Tetragonal Ag2AlH5 from first principles

Ag2AlH5 was derived from Na2AlH5 (P4/mmm; itself a constructed crystal) by replacing Na by Ag.

How was it computed?
r2SCAN: meta-GGA DFT (our DFT code), gave the structure
HSE06: hybrid DFT (our DFT code), at the r2SCAN geometry
PBEsol: plane-wave DFT (our DFT code), relaxed for itself
SevenNet-l3i5: machine-learned potential, relaxed for itself

Computing times, on virtual CPUs of a shared AMD EPYC server
Method | k-points | One run
r2SCAN (our DFT code) | 7×7×11 | 28 s on 1 CPU
r2SCAN (VASP) | 7×7×11 | not given
PBEsol (our DFT code) | 7×7×11 | 16 s on 1 CPU
mBEEF (VASP) | 7×7×11 | not given
r2SCAN+SOC (our DFT code) | 7×7×11 | 38 s on 1 CPU
HSE06 (our DFT code) | 7×7×10 | 40 s on 4 CPUs
SevenNet-l3i5 | n/a | under 1 s on 1 CPU
One run is the wall time to compute the 8-atom cell from scratch, at fixed geometry with those k-points, plus any analysis of its bands, orbitals and charges, which differs between methods.

A machine-learned potential finds that this structure, once disturbed, distorts and gains at least 242 meV per atom.

Where are the atoms?
Tetragonal, P4/mmm (No. 123), with a = 5.254 Å, c = 3.144 Å
H 1b (0, 0, 1/2), 4j (0.239, 0.239, 0)
Ag 2e (0, 1/2, 1/2)
Al 1a (0, 0, 0)

What does the calculation predict?
Property | Method and value
Band gap (eV) | r2SCAN gives 0.00, HSE06 gives 0.43, PBEsol gives 0.00
Formation energy (eV/atom) | r2SCAN gives 0.449, PBEsol gives 0.474, SevenNet-l3i5 gives 0.436
Volume per atom (Å³) | r2SCAN gives 10.85, PBEsol gives 10.26, SevenNet-l3i5 gives 10.61
Harmonic-mean electron mass (m_e) | HSE06 gives 0.465
Harmonic-mean hole mass (m_e) | HSE06 gives 0.40
Highest TO phonon at Γ (cm⁻¹) | PBEsol gives 2652, SevenNet-l3i5 gives 2154

It has no band gap in r2SCAN.

What is known of its stability?
At 0 K, PBEsol finds it unstable, with imaginary vibration at the zone centre (down to 1240i cm⁻¹). In r2SCAN it is unstable against its elements.